Relaxed point defects in Mg7Al22O40 (Cm)

Each is one defect in a periodic cell, named by the atoms that it adds and removes. Nearby atoms may have rearranged, and its site needn't be the most stable one. Unless it was free, the lattice is the bulk crystal's, which may come from another functional.

O in place of one Al atom (Al65Mg21O121, charge -3), loosely relaxed in r2SCAN:
207
Lattice="9.8203 0 0.0034 4.9101 8.517 0.0017 -3.3578 0 23.1524" pbc="T T T"
Mg 4.955 2.828 0.021
O 4.089 1.263 0.814
O 9.004 1.553 0.806
O 6.772 2.83 0.794
O 9.002 4.106 0.8
O 4.093 4.401 0.817
O 11.676 5.685 0.807
O 4.089 6.955 0.809
O 9.004 7.225 0.816
O 6.768 8.502 0.801
O 1.71 2.832 0.909
O 6.617 5.667 0.921
O 11.528 8.513 0.926
Al 2.525 1.407 1.838
Al 7.439 1.421 1.844
Al 9.889 2.834 1.845
Al 7.438 4.245 1.841
Al 2.525 4.261 1.838
Al 7.437 7.094 1.846
Al 4.976 5.675 1.855
Al 12.346 7.092 1.854
Al 9.885 8.51 1.858
O 8.25 2.835 2.864
O 3.337 5.679 2.869
O 8.245 8.51 2.87
O 8.074 0.001 3.011
O 5.887 1.265 3.007
O 0.978 1.575 3.002
O 3.162 2.837 3.003
O 10.796 4.101 3.001
O 5.89 4.411 3.011
O 8.074 5.672 3.008
O 5.886 6.938 3.007
O 10.798 7.255 3.016
Mg 0.072 0 3.587
Mg 4.978 2.84 3.59
Mg 9.892 5.678 3.589
Al 6.612 0.007 4.175
Al 1.702 2.842 4.166
Al 6.614 5.68 4.172
Mg 3.333 0.009 4.771
Mg 8.24 2.848 4.768
Mg 3.333 5.687 4.772
O 5.154 0.011 5.446
O 2.42 1.587 5.449
O 10.062 2.85 5.444
O 2.419 4.11 5.447
O 5.155 5.69 5.447
O 7.33 1.273 5.453
O 7.332 4.427 5.457
O 7.332 6.949 5.451
O 12.244 7.266 5.459
O 0.072 0.011 5.58
O 4.981 2.853 5.58
O 9.893 5.689 5.583
Al 8.233 0.014 6.529
Al 0.876 1.444 6.518
Al 5.785 1.421 6.523
Al 3.323 2.851 6.523
Al 5.786 4.284 6.523
Al 10.697 4.258 6.521
Al 8.235 5.692 6.527
Al 5.79 7.1 6.523
Al 10.698 7.122 6.525
O 1.612 0.016 7.625
O 6.604 0.014 7.586
O 9.087 1.362 7.569
O 4.175 1.506 7.559
O 1.692 2.851 7.58
O 6.52 2.857 7.622
O 4.177 4.203 7.567
O 9.09 4.346 7.569
O 6.606 5.697 7.589
O 11.436 5.689 7.627
O 9.09 7.038 7.569
O 4.183 7.188 7.573
Al 3.367 0.017 8.295
Al 8.271 2.856 8.294
Al 3.366 5.697 8.299
Al 0.14 0.02 8.963
Al 5.049 2.865 8.962
Al 9.963 5.692 8.963
Al 6.532 0.019 9.482
Al 1.629 2.854 9.472
Al 6.545 5.708 9.483
O 5.592 1.438 9.833
O 0.668 1.452 9.844
O 5.592 4.299 9.842
O 10.509 7.115 9.843
O 8.294 0.024 9.883
O 3.387 2.867 9.864
O 10.502 4.265 9.851
O 8.304 5.695 9.884
O 5.601 7.121 9.861
O 3.401 0.022 9.989
O 8.291 2.867 9.991
O 3.411 5.718 9.996
Al 4.071 1.425 11.137
Al 8.961 1.456 11.13
Al 4.085 4.312 11.12
Al 8.965 4.274 11.128
Al 4.072 7.122 11.145
Al 8.997 7.139 11.149
O -0.199 0.04 12.111
O 4.862 0.014 12.09
O 2.509 1.454 12.145
O 4.747 2.883 12.066
O 9.687 2.864 12.132
O 2.547 4.322 12.132
O 9.658 5.685 12.113
O 7.405 1.468 12.15
O 7.426 4.289 12.176
O 4.818 5.721 12.165
O 2.53 7.113 12.181
O 7.475 7.145 12.169
Al 1.645 2.898 12.73
Al 6.555 0.03 12.769
Al 6.577 5.746 12.787
Al 7.927 2.864 13.273
Al 3.013 5.696 13.291
Al 2.978 0.083 13.358
Al -0.186 0.012 13.916
Al 4.706 2.826 13.852
Al 9.629 5.681 13.902
O 3.998 1.309 14.283
O -1.13 1.5 14.398
O 1.494 3.103 14.404
O 3.85 4.325 14.447
O 6.415 8.282 14.364
O 6.505 0.009 14.536
O 6.458 2.852 14.47
O 8.733 4.2 14.458
O 6.496 5.634 14.542
O 1.555 5.763 14.477
O 3.828 7.036 14.476
O 8.754 7.143 14.483
Mg 4.696 0.075 15.638
Al 7.231 1.393 15.632
Mg -0.047 2.789 15.562
Al 2.357 4.097 15.637
Al 7.229 4.277 15.636
Mg 4.793 5.66 15.614
Al 2.299 7.109 15.637
Al 7.221 7.157 15.688
O 0.781 1.118 16.201
O 7.942 2.845 16.634
O 7.929 5.613 16.717
O 3.076 5.687 16.684
O 3.014 8.499 16.702
O 5.783 1.287 16.764
O 3.064 2.954 16.845
O 0.872 4.131 16.765
O 5.755 4.345 16.753
O 5.762 6.898 16.799
O 10.684 7.216 16.759
O 8.086 8.284 16.829
Mg 4.85 2.806 17.408
Mg 9.744 5.684 17.39
Mg 4.822 8.406 17.434
O 0.273 1.784 17.493
Al 1.657 2.876 17.908
Al 6.466 5.616 17.894
Al 11.356 8.498 17.887
Al 8.124 2.772 18.439
Al 3.122 5.635 18.474
Al 8.034 8.471 18.523
O 7.208 1.33 19.086
O 2.286 1.444 19.148
O 7.196 4.258 19.084
O 4.856 5.622 19.149
O 2.286 7.116 19.099
O 2.261 4.201 19.163
O 7.178 6.998 19.155
O 9.796 8.498 19.175
O 9.847 5.667 19.35
O 4.938 2.799 19.351
O -0.144 2.892 19.403
O 4.943 8.454 19.386
Al 0.727 1.393 20.319
Al 5.672 1.409 20.303
Mg 3.23 2.806 20.329
Al 5.667 4.197 20.294
Mg 8.14 5.635 20.307
Al 5.664 7.076 20.331
Al 10.565 7.061 20.309
Mg 3.235 8.477 20.309
Al 0.725 4.258 20.355
O 6.4 5.627 21.235
O 11.325 8.491 21.234
O 1.507 2.817 21.28
O 4.229 1.513 21.547
O 6.386 2.807 21.46
O 4.218 4.108 21.535
O 1.459 5.67 21.478
O 9.118 6.973 21.539
O 6.374 8.484 21.49
O -0.71 1.25 21.563
O 9.112 4.397 21.597
O 4.215 7.173 21.56
Mg 8.199 2.82 22.058
Mg 3.267 5.639 22.086
Mg 8.178 8.507 22.093
Al 4.908 2.819 22.631
Al 4.899 8.485 22.643
Al 9.804 5.693 22.652
Mg 6.517 5.665 23.143
Mg 1.608 8.51 23.139

O in place of one Al atom (Al65Mg21O121, charge -5), loosely relaxed in r2SCAN:
207
Lattice="9.8203 0 0.0034 4.9101 8.517 0.0017 -3.3578 0 23.1524" pbc="T T T"
Mg 4.958 2.828 0.054
O 4.112 1.249 0.831
O 9.018 1.548 0.807
O 6.784 2.831 0.814
O 9.015 4.105 0.8
O 4.117 6.976 0.828
O 9.028 7.205 0.836
O 6.779 8.476 0.839
O 6.635 0 0.938
O 1.733 2.833 0.882
O 4.126 4.415 0.852
O 6.637 5.665 0.94
O 11.692 5.715 0.855
Al 2.541 1.41 1.816
Al 7.461 1.427 1.845
Al 9.921 2.834 1.817
Al 7.464 4.244 1.846
Al 2.544 4.261 1.82
Al 5 5.682 1.875
Al 7.462 7.088 1.866
Al 12.372 7.105 1.877
Al 9.905 8.51 1.867
O 8.281 2.838 2.867
O 3.366 5.692 2.891
O 8.272 8.509 2.882
O 8.101 0.014 3.021
O 5.912 1.277 3.016
O 1.003 1.581 2.994
O 3.187 2.84 2.996
O 10.822 4.103 2.994
O 5.921 4.417 3.033
O 8.102 5.672 3.021
O 5.912 6.938 3.027
O 10.824 7.271 3.036
Mg 0.103 0.01 3.586
Mg 4.998 2.85 3.594
Mg 9.926 5.683 3.583
Al 6.641 0.027 4.182
Al 1.732 2.848 4.155
Al 6.646 5.688 4.19
Mg 3.368 0.02 4.776
Mg 8.274 2.869 4.769
Mg 3.37 5.705 4.788
O 5.193 0.033 5.437
O 2.452 1.602 5.433
O 10.1 2.862 5.432
O 2.46 4.12 5.439
O 7.363 1.296 5.451
O 7.371 4.445 5.464
O 5.188 5.708 5.461
O 7.364 6.965 5.451
O 12.279 7.288 5.457
O 0.102 0.026 5.578
O 5.022 2.885 5.581
O 9.935 5.703 5.573
Al 8.267 0.035 6.53
Al 5.818 1.448 6.526
Al 0.911 1.458 6.516
Al 3.364 2.867 6.522
Al 10.74 4.271 6.511
Al 8.265 5.712 6.545
Al 5.828 7.111 6.548
Al 10.734 7.139 6.52
Al 5.833 4.318 6.55
O 4.205 1.512 7.516
O 9.143 4.355 7.549
O 9.133 7.064 7.536
O 1.639 0.038 7.613
O 6.636 0.039 7.574
O 9.114 1.39 7.56
O 1.736 2.86 7.564
O 6.559 2.888 7.627
O 4.22 4.224 7.579
O 6.649 5.729 7.6
O 11.486 5.703 7.613
O 4.207 7.211 7.574
Al 3.4 0.037 8.244
Al 8.315 2.889 8.306
Al 3.415 5.719 8.327
Al 10.035 5.671 8.95
Al 0.145 0.05 8.977
Al 5.109 2.939 8.986
Al 6.56 0.056 9.472
Al 1.683 2.851 9.482
Al 6.622 5.783 9.676
O 0.687 1.478 9.826
O 5.637 1.483 9.802
O 3.44 2.891 9.836
O 10.569 4.26 9.824
O 8.402 5.678 9.826
O 10.578 7.118 9.804
O 3.486 0.052 9.919
O 8.303 0.062 9.87
O 5.634 4.358 9.877
O 5.591 7.164 9.871
O 8.303 2.905 9.999
O 3.429 5.741 10.021
Al 4.099 1.454 11.09
Al 9.133 7.118 11.083
Al 8.941 1.496 11.167
Al 8.967 4.297 11.164
Al 4.125 4.355 11.17
Al 4.072 7.168 11.194
O 7.552 7.085 11.875
O 4.886 0.037 12.034
O -0.263 0.1 12.144
O 2.529 1.447 12.065
O 7.353 1.525 12.114
O 4.754 2.89 12.059
O 9.712 2.888 12.109
O 9.752 5.669 12.074
O 2.565 4.316 12.152
O 7.43 4.401 12.22
O 4.821 5.778 12.197
O 2.509 7.127 12.181
Al 1.654 2.869 12.725
Al 6.574 0.062 12.779
Al 6.6 6.003 12.943
Al 8.002 8.503 13.196
Al 7.837 2.929 13.312
Al 3.017 5.71 13.315
O 6.436 7.846 13.848
Al 4.657 2.808 13.854
Al 9.63 5.635 13.88
Al -0.172 0.058 14.034
O 3.927 1.271 14.232
O 8.826 7.146 14.274
O 8.55 1.534 14.355
O 1.46 2.996 14.408
O 6.364 2.831 14.464
O 8.72 4.187 14.477
O 3.803 4.293 14.462
O 1.55 5.698 14.485
O 3.788 7.008 14.494
O 11.363 8.494 14.532
O 6.441 5.576 14.645
O 0.592 0.508 15.613
Al 7.123 1.401 15.607
Mg -0.048 2.542 15.648
Al 2.296 4.073 15.605
Al 2.266 7.089 15.646
Mg 9.524 8.496 15.59
Al 7.244 4.321 15.705
Mg 4.75 5.612 15.673
Al 6.71 7.647 15.694
O 7.825 2.799 16.61
O 5.665 1.234 16.735
O 0.853 4.105 16.721
O 3.023 5.657 16.708
O 2.929 8.494 16.703
O 3.012 2.89 16.813
O 5.705 4.333 16.808
O 10.617 7.182 16.753
O 7.949 8.337 16.789
O 7.946 5.51 16.872
O 5.651 6.885 16.942
Mg -0.138 0.077 17.383
Mg 4.813 2.783 17.398
Mg 9.739 5.624 17.404
O 0.054 1.983 17.681
Al 1.606 2.844 17.863
Al 6.482 5.582 17.909
Al 11.294 8.486 17.861
Al 8.238 2.676 18.402
Al 3.085 5.605 18.488
Al 7.974 8.448 18.512
O 7.156 1.283 19.07
O 2.221 1.425 19.146
O 7.156 4.218 19.126
O 2.232 7.077 19.107
O 2.178 4.15 19.164
O 4.791 5.591 19.215
O 7.155 6.987 19.187
O 9.736 8.465 19.157
O 4.885 2.768 19.349
O 9.819 5.623 19.388
O 4.904 8.44 19.394
O -0.412 2.875 19.807
Al 0.654 1.377 20.348
Al 5.652 1.39 20.276
Mg 3.189 2.777 20.325
Al 5.648 4.173 20.27
Mg 8.106 5.605 20.318
Al 5.625 7.046 20.318
Al 10.533 7.041 20.299
Mg 3.199 8.436 20.299
Al 0.671 4.233 20.426
O 11.29 8.471 21.221
O 1.498 2.791 21.328
O 6.37 5.609 21.251
O 6.37 2.776 21.454
O 4.197 4.072 21.542
O 1.453 5.665 21.505
O 6.351 8.455 21.506
O -0.757 1.151 21.645
O 4.214 1.495 21.552
O 9.109 6.987 21.555
O 4.196 7.133 21.58
O 9.086 4.469 21.719
Mg 8.247 2.815 21.833
Mg 3.263 5.602 22.093
Mg 8.153 8.506 22.091
Al 4.914 2.801 22.614
Al 9.818 5.746 22.683
Al 4.9 8.425 22.659
Mg -3.261 0.011 23.113
Mg 6.559 5.645 23.138

O in place of one Al atom (Al65Mg21O121, charge -2, atomic moments summing to 0.9 μB), relaxed in r2SCAN:
207
Lattice="9.8203 0 0.0034 4.9101 8.517 0.0017 -3.3578 0 23.1524" pbc="T T T"
Mg 4.943 2.84 0.013
Mg 9.854 5.675 0.005
O 4.074 1.274 0.799
O 8.988 1.563 0.801
O 6.757 2.839 0.788
O 8.987 4.113 0.8
O 4.074 4.407 0.802
O 11.663 5.684 0.793
O 4.073 6.958 0.8
O 8.986 7.241 0.801
O 6.755 8.516 0.785
O 6.603 0.002 0.918
O 1.695 2.841 0.913
O 6.603 5.677 0.915
Al 2.512 1.415 1.841
Al 7.423 1.426 1.845
Al 2.512 4.266 1.843
Al 7.423 4.254 1.844
Al 7.422 7.102 1.842
Al 12.332 7.096 1.85
Al 4.963 0.001 1.852
Al 9.875 2.84 1.852
Al 4.963 5.681 1.851
O 3.323 0.001 2.858
O 8.235 2.841 2.861
O 3.324 5.682 2.86
O 8.062 0.004 3.003
O 5.874 1.268 3.002
O 0.965 1.579 3
O 3.153 2.842 2.999
O 10.785 4.105 3.003
O 5.875 4.418 3.004
O 8.063 5.68 3.001
O 5.874 6.944 3.001
O 10.784 7.258 3.007
Mg 0.059 0.004 3.59
Mg 4.969 2.843 3.593
Mg 9.88 5.681 3.594
Al 6.602 0.006 4.173
Al 1.694 2.843 4.169
Al 6.604 5.683 4.171
Mg 3.326 0.007 4.764
Mg 8.235 2.846 4.767
Mg 3.326 5.685 4.767
O 5.147 0.007 5.443
O 2.416 1.585 5.447
O 10.057 2.846 5.445
O 2.417 4.107 5.448
O 5.148 5.687 5.446
O 7.327 6.948 5.449
O 7.326 1.269 5.451
O 7.328 4.425 5.452
O 12.238 7.263 5.454
O 0.067 0.009 5.581
O 4.977 2.849 5.582
O 9.889 5.685 5.584
Al 8.229 0.009 6.525
Al 0.874 1.439 6.516
Al 5.782 1.417 6.518
Al 3.32 2.847 6.522
Al 5.785 4.28 6.519
Al 10.695 4.254 6.519
Al 8.231 5.688 6.525
Al 5.785 7.096 6.519
Al 10.694 7.117 6.52
O 1.61 0.01 7.625
O 6.599 0.008 7.584
O 9.086 1.355 7.574
O 4.177 1.503 7.566
O 1.691 2.846 7.583
O 6.52 2.851 7.626
O 4.179 4.195 7.572
O 9.09 4.342 7.576
O 6.604 5.691 7.587
O 11.433 5.683 7.629
O 9.088 7.032 7.572
O 4.179 7.184 7.575
Al 3.363 0.011 8.293
Al 8.269 2.849 8.296
Al 3.363 5.689 8.295
Al 0.139 0.012 8.955
Al 5.054 2.856 8.959
Al 9.963 5.678 8.958
Al 6.528 0.008 9.465
Al 1.632 2.844 9.465
Al 6.544 5.7 9.47
O 5.599 1.429 9.845
O 10.51 7.103 9.849
O 8.288 0.013 9.885
O 0.671 1.442 9.85
O 3.391 2.856 9.876
O 5.597 4.289 9.852
O 10.504 4.253 9.861
O 8.304 5.68 9.89
O 5.595 7.108 9.859
O 3.409 0.013 9.991
O 8.297 2.852 10
O 3.41 5.7 9.998
Al 4.078 1.418 11.129
Al 8.969 1.445 11.121
Al 4.091 4.294 11.12
Al 8.974 4.261 11.124
Al 4.066 7.101 11.124
Al 9.006 7.121 11.135
O -0.193 0.017 12.088
O 4.764 2.87 12.077
O 9.673 5.669 12.117
O 9.768 8.516 12.105
O 2.52 1.44 12.155
O 7.442 1.448 12.203
O 9.694 2.848 12.156
O 2.559 4.303 12.156
O 7.444 4.272 12.195
O 4.821 5.71 12.176
O 2.538 7.103 12.195
O 7.496 7.12 12.171
Al 1.658 2.879 12.744
Al 6.554 0.015 12.772
Al 6.586 5.726 12.782
Al 3.006 0.068 13.335
Al 7.968 2.858 13.275
Al 3.034 5.682 13.285
Al 4.731 2.807 13.856
Al 9.647 5.677 13.896
Al 4.737 8.473 13.867
O 4.007 1.299 14.293
O 6.427 8.229 14.32
O 1.507 3.073 14.432
O 6.527 0.003 14.546
O -1.036 1.462 14.478
O 6.508 2.824 14.501
O 8.75 4.195 14.475
O 3.867 4.3 14.467
O 6.513 5.606 14.549
O 1.572 5.739 14.494
O 3.837 7.013 14.48
O 8.772 7.127 14.5
Mg 4.702 0.076 15.637
Al 7.25 1.382 15.642
Mg -0.046 2.853 15.558
Al 2.37 4.101 15.641
Mg 4.799 5.635 15.617
Al 2.303 7.102 15.639
Al 7.23 7.111 15.649
Al 7.25 4.262 15.651
O 1.046 1.004 16.152
O 8.017 2.821 16.69
O 7.933 5.62 16.727
O 3.08 5.7 16.699
O 3.02 8.502 16.715
O 5.792 1.298 16.768
O 0.862 4.136 16.777
O 5.786 4.333 16.77
O 5.767 6.889 16.779
O 10.675 7.233 16.763
O 8.025 8.323 16.81
O 3.049 2.972 16.875
O 0.523 1.652 17.266
Mg 4.839 2.811 17.414
Mg 9.747 5.695 17.397
Mg 4.785 8.344 17.449
Al 6.464 5.632 17.906
Al 11.346 8.51 17.901
Al 1.656 2.965 17.964
Al 8.05 2.829 18.497
Al 3.122 5.668 18.488
Al 8.025 8.494 18.529
O 7.191 1.36 19.103
O 2.274 1.473 19.138
O 7.182 4.291 19.114
O 4.853 5.657 19.142
O 7.165 7.025 19.146
O 2.278 7.145 19.101
O 4.87 0.001 19.161
O -0.071 2.884 19.228
O 2.266 4.247 19.185
O 9.833 5.685 19.346
O 4.931 2.826 19.357
O 4.929 8.49 19.364
Al 0.73 1.402 20.321
Al 5.651 1.432 20.322
Mg 3.224 2.83 20.344
Al 5.646 4.225 20.32
Al 0.715 4.284 20.349
Mg 8.124 5.671 20.32
Al 5.65 7.102 20.334
Al 10.552 7.076 20.32
Mg 3.22 8.507 20.317
O 6.384 5.658 21.242
O 11.305 8.51 21.236
O 1.478 2.838 21.256
O -0.715 1.288 21.535
O 4.206 1.531 21.544
O 6.367 2.829 21.464
O 4.202 4.13 21.541
O 1.443 5.686 21.472
O 9.103 6.981 21.536
O 4.198 7.205 21.541
O 6.359 8.51 21.471
O 9.097 4.391 21.557
Mg 3.253 0.001 22.1
Mg 8.174 2.835 22.095
Mg 3.254 5.668 22.095
Al 4.888 2.834 22.649
Al 4.881 8.511 22.645
Al 9.786 5.69 22.655
Mg -3.323 0 23.149

O in place of one Al atom (Al65Mg21O121, charge -4, atomic moments summing to 0.9 μB), loosely relaxed in r2SCAN:
207
Lattice="9.8203 0 0.0034 4.9101 8.517 0.0017 -3.3578 0 23.1524" pbc="T T T"
Mg 4.965 2.832 0.044
O 4.107 1.258 0.823
O 9.019 1.553 0.801
O 6.789 2.834 0.8
O 9.018 4.11 0.794
O 4.115 4.411 0.839
O 11.689 5.704 0.833
O 4.109 6.97 0.821
O 9.023 7.216 0.821
O 6.78 8.489 0.815
O 6.633 0.002 0.929
O 1.728 2.835 0.893
O 6.633 5.668 0.927
Al 2.538 1.408 1.825
Al 7.457 1.427 1.839
Al 9.91 2.837 1.827
Al 7.459 4.247 1.837
Al 2.54 4.266 1.829
Al 4.994 5.681 1.863
Al 7.456 7.092 1.851
Al 12.364 7.102 1.865
Al 9.901 8.512 1.859
O 8.272 2.84 2.863
O 3.356 5.688 2.882
O 8.264 8.51 2.875
O 8.091 0.01 3.02
O 5.905 1.273 3.013
O 0.994 1.579 2.998
O 3.176 2.839 3.002
O 10.813 4.103 2.998
O 5.911 4.415 3.022
O 8.092 5.673 3.016
O 5.905 6.939 3.018
O 10.816 7.266 3.028
Mg 0.092 0.006 3.584
Mg 4.99 2.846 3.589
Mg 9.913 5.682 3.584
Al 6.629 0.018 4.18
Al 1.717 2.845 4.16
Al 6.633 5.683 4.179
Mg 3.351 0.014 4.772
Mg 8.256 2.856 4.765
Mg 3.35 5.695 4.781
O 2.434 1.593 5.449
O 10.079 2.856 5.442
O 2.435 4.114 5.449
O 5.173 0.02 5.452
O 7.345 1.282 5.46
O 7.349 4.434 5.465
O 5.172 5.698 5.458
O 7.348 6.956 5.458
O 12.261 7.276 5.467
O 0.087 0.017 5.583
O 4.997 2.863 5.583
O 9.912 5.696 5.583
Al 8.249 0.023 6.537
Al 5.8 1.43 6.531
Al 0.891 1.45 6.523
Al 3.338 2.857 6.527
Al 5.803 4.293 6.534
Al 10.714 4.263 6.523
Al 8.252 5.699 6.534
Al 5.807 7.107 6.533
Al 10.716 7.129 6.531
O 1.625 0.022 7.628
O 6.622 0.023 7.594
O 9.1 1.373 7.569
O 4.187 1.51 7.554
O 1.706 2.855 7.581
O 6.533 2.867 7.628
O 4.191 4.211 7.573
O 9.108 4.351 7.566
O 6.623 5.706 7.601
O 11.454 5.697 7.63
O 9.108 7.046 7.568
O 4.198 7.196 7.582
Al 3.382 0.024 8.292
Al 8.287 2.865 8.3
Al 3.383 5.705 8.317
Al 0.15 0.021 8.984
Al 5.062 2.882 8.976
Al 9.984 5.691 8.968
Al 6.55 0.032 9.504
Al 1.641 2.854 9.485
Al 6.564 5.72 9.518
O 5.597 1.446 9.83
O 0.679 1.456 9.849
O 10.521 4.268 9.845
O 10.529 7.119 9.846
O 8.309 0.03 9.895
O 3.398 2.874 9.857
O 5.599 4.313 9.852
O 8.331 5.693 9.873
O 5.613 7.13 9.881
O 3.42 0.025 9.982
O 8.298 2.877 9.993
O 3.419 5.731 10.013
Al 4.071 1.432 11.133
Al 4.084 4.33 11.141
Al 8.966 4.273 11.142
Al 9.035 7.126 11.14
Al 8.959 1.461 11.167
Al 4.079 7.148 11.197
O 4.851 0.016 12.097
O 2.51 1.451 12.132
O 7.359 1.483 12.106
O 4.735 2.887 12.065
O 9.695 2.871 12.12
O 2.542 4.322 12.147
O 9.679 5.672 12.114
O 7.507 7.121 12.108
O -0.221 0.067 12.172
O 7.41 4.316 12.168
O 4.816 5.734 12.183
O 2.514 7.116 12.184
Al 1.635 2.889 12.738
Al 6.561 0.04 12.785
Al 6.575 5.788 12.817
Al 3.038 0.046 13.307
Al 7.842 2.883 13.279
Al 3.002 5.707 13.314
Al 4.65 2.828 13.856
Al 9.627 5.637 13.914
Al -0.182 0.067 14.055
O 6.479 8.066 14.206
O 3.961 1.294 14.277
O 8.529 1.54 14.352
O 1.455 3.081 14.413
O 8.698 4.183 14.45
O 6.368 2.865 14.453
O 3.81 4.322 14.458
O 1.543 5.737 14.491
O 3.793 7.03 14.487
O 8.775 7.105 14.478
O 11.357 8.504 14.544
O 6.468 5.589 14.56
Mg 4.656 0.051 15.64
O 0.55 0.717 15.594
Al 7.154 1.4 15.62
Mg -0.078 2.686 15.607
Al 2.307 4.107 15.636
Al 7.191 4.257 15.641
Mg 4.761 5.667 15.634
Al 2.275 7.105 15.651
Al 7.207 7.105 15.68
O 7.837 2.839 16.597
O 0.835 4.152 16.745
O 7.909 5.605 16.713
O 3.045 5.674 16.695
O 2.98 8.503 16.692
O 5.718 1.269 16.761
O 2.994 2.911 16.825
O 5.705 4.347 16.757
O 5.749 6.896 16.823
O 10.65 7.21 16.773
O 8.009 8.305 16.81
Mg -0.023 0.027 17.344
Mg 4.803 2.802 17.395
Mg 9.716 5.675 17.407
O 0.054 1.935 17.561
Al 1.569 2.851 17.878
Al 6.451 5.591 17.896
Al 11.345 8.501 17.88
Al 8.284 2.661 18.372
Al 3.101 5.624 18.481
Al 8.009 8.469 18.517
O 7.201 1.306 19.069
O 2.243 1.445 19.129
O 7.204 4.242 19.059
O 2.266 7.1 19.104
O 2.22 4.18 19.157
O 4.839 5.609 19.157
O 7.182 6.99 19.155
O 9.773 8.491 19.168
O 4.923 2.788 19.337
O 9.843 5.655 19.37
O 4.946 8.452 19.37
O -0.25 2.905 19.657
Al 0.699 1.397 20.336
Al 5.682 1.408 20.276
Mg 3.221 2.799 20.311
Al 5.686 4.183 20.259
Mg 8.136 5.611 20.301
Al 5.661 7.067 20.307
Al 10.557 7.061 20.303
Mg 3.237 8.461 20.286
Al 0.718 4.254 20.404
O 6.399 5.619 21.223
O 11.325 8.489 21.22
O 1.534 2.808 21.317
O 6.395 2.8 21.445
O 4.238 1.51 21.538
O 4.227 4.097 21.524
O 1.467 5.677 21.496
O 9.122 6.987 21.548
O 6.375 8.471 21.491
O -0.721 1.203 21.603
O 4.22 7.154 21.556
O 9.107 4.441 21.669
Mg 8.232 2.82 21.974
Mg 3.267 0 22.084
Mg 3.28 5.622 22.08
Al 4.922 2.817 22.607
Al 4.91 8.455 22.641
Al 9.818 5.727 22.667
Mg -3.276 0.003 23.117
Mg 6.546 5.659 23.124
